Relaxed structures: P6/mmm NdGa2(10-11) on P63/mmc Mg(0001)

3 cells of NdGa2(10-11) on 8 of Mg(0001), with [1-10-1] along [5-4-10]; the film is strained by −1.0% and −3.6% in the plane and +1.6% along its normal. The learned potential PET-MAD placed the film on the substrate, for up to three pairs of terminations. DFT then relaxed up to 6 Å on each side of the interface, with the rest of the substrate held and the rest of the film rigid, and the same atoms of each slab alone.

The interface (30 Ga, 40 Mg and 15 Nd atoms), relaxed in r2SCAN+rVV10:
85
Lattice="-1.5709 8.1625 0 -7.8544 -2.7208 0 0 0 38.4" pbc="T T F"
Mg -6.283 -1.814 6.683
Mg -7.854 0.907 6.683
Mg -4.713 0.907 6.683
Mg -1.571 0.907 6.683
Mg -6.283 3.628 6.683
Mg -3.142 3.628 6.683
Mg -4.713 6.349 6.683
Mg -1.571 6.349 6.683
Mg -7.853 -0.908 9.299
Mg -4.711 -0.908 9.299
Mg -6.282 1.813 9.299
Mg -3.14 1.813 9.299
Mg -7.853 4.534 9.299
Mg -4.711 4.534 9.299
Mg -1.57 4.534 9.299
Mg -3.14 7.255 9.299
Mg -6.283 -1.814 11.896
Mg -7.854 0.907 11.896
Mg -4.713 0.907 11.896
Mg -1.571 0.907 11.896
Mg -6.283 3.628 11.896
Mg -3.142 3.628 11.896
Mg -4.713 6.349 11.896
Mg -1.571 6.349 11.896
Mg -7.867 -0.897 14.392
Mg -4.726 -0.865 14.446
Mg -6.3 1.811 14.443
Mg -7.911 4.513 14.447
Mg -3.165 1.871 14.483
Mg -4.74 4.547 14.528
Mg -3.151 7.268 14.485
Mg -1.625 4.544 14.564
Mg -6.228 -1.829 16.941
Mg -7.841 0.828 16.942
Mg -1.538 1.01 16.926
Mg -6.404 3.555 17.002
Mg -4.73 0.866 17.143
Mg -4.739 6.442 17.068
Mg -1.569 6.472 17.401
Mg -3.258 3.634 17.59
Ga -7.766 -1.221 19.228
Ga -5.586 2.405 19.352
Ga -3.498 5.974 19.436
Nd -6.453 5.287 19.907
Nd -2.81 0.744 19.959
Nd -8.562 1.688 20.007
Ga -5.859 0.088 20.132
Ga -1.661 7.388 20.264
Ga -3.767 3.726 20.401
Ga -4.58 -0.641 22.164
Ga -8.221 3.905 22.216
Ga -2.453 2.973 22.276
Nd -7.61 -1.298 22.619
Nd -5.52 2.322 22.648
Nd -3.419 5.96 22.665
Ga -2.797 0.733 23.105
Ga -8.534 1.665 23.109
Ga -6.453 5.3 23.105
Ga -1.466 -0.01 24.996
Ga -7.226 0.897 24.996
Ga -5.131 4.525 24.996
Nd -4.536 -0.656 25.469
Nd -2.442 2.972 25.469
Nd -8.202 3.879 25.469
Ga -7.606 -1.301 25.944
Ga -5.512 2.327 25.944
Ga -3.417 5.955 25.944
Ga -6.259 -2.087 27.867
Ga -4.165 1.541 27.867
Ga -2.071 5.168 27.867
Nd -1.513 0.016 28.273
Nd -7.273 0.923 28.273
Nd -5.179 4.55 28.273
Ga -4.658 -0.592 29.01
Ga -2.564 3.036 29.01
Ga -8.323 3.943 29.01
Ga -0.945 2.1 30.66
Ga -6.705 3.007 30.66
Ga -4.61 6.635 30.66
Nd -4.058 1.477 31.327
Nd -1.964 5.105 31.327
Nd -7.723 6.012 31.327
Ga -1.172 -0.187 31.543
Ga -6.932 0.72 31.543
Ga -4.838 4.348 31.543

The strained slab of P6/mmm NdGa2(10-11) alone (30 Ga and 15 Nd atoms), relaxed in r2SCAN+rVV10:
45
Lattice="-1.5709 8.1625 0 -7.8544 -2.7208 0 0 0 25.6" pbc="T T F"
Ga -7.91 -1.122 6.871
Ga -5.815 2.506 6.871
Ga -3.721 6.133 6.871
Nd -2.911 0.829 7.162
Nd -8.671 1.736 7.162
Nd -6.577 5.364 7.162
Ga -5.981 0.183 7.656
Ga -3.887 3.811 7.656
Ga -1.793 7.439 7.656
Ga -4.538 -0.65 9.483
Ga -2.443 2.978 9.484
Ga -8.203 3.885 9.483
Nd -7.598 -1.301 10.033
Nd -5.504 2.326 10.033
Nd -3.409 5.954 10.033
Ga -2.863 0.802 10.494
Ga -8.623 1.709 10.494
Ga -6.529 5.337 10.494
Ga -1.5 0.016 12.333
Ga -7.26 0.923 12.333
Ga -5.165 4.55 12.333
Nd -4.57 -0.63 12.806
Nd -2.476 2.998 12.806
Nd -8.236 3.905 12.806
Ga -7.64 -1.275 13.281
Ga -5.546 2.353 13.281
Ga -3.451 5.981 13.281
Ga -6.293 -2.061 15.204
Ga -4.199 1.567 15.204
Ga -2.104 5.194 15.204
Nd -1.547 0.042 15.61
Nd -7.307 0.948 15.61
Nd -5.213 4.576 15.61
Ga -4.692 -0.566 16.347
Ga -2.598 3.062 16.347
Ga -8.357 3.969 16.347
Ga -0.979 2.126 17.997
Ga -6.739 3.033 17.997
Ga -4.644 6.661 17.997
Nd -6.186 -2.124 18.664
Nd -4.092 1.503 18.664
Nd -1.998 5.131 18.664
Ga -1.206 -0.161 18.88
Ga -6.966 0.746 18.88
Ga -4.872 4.374 18.88
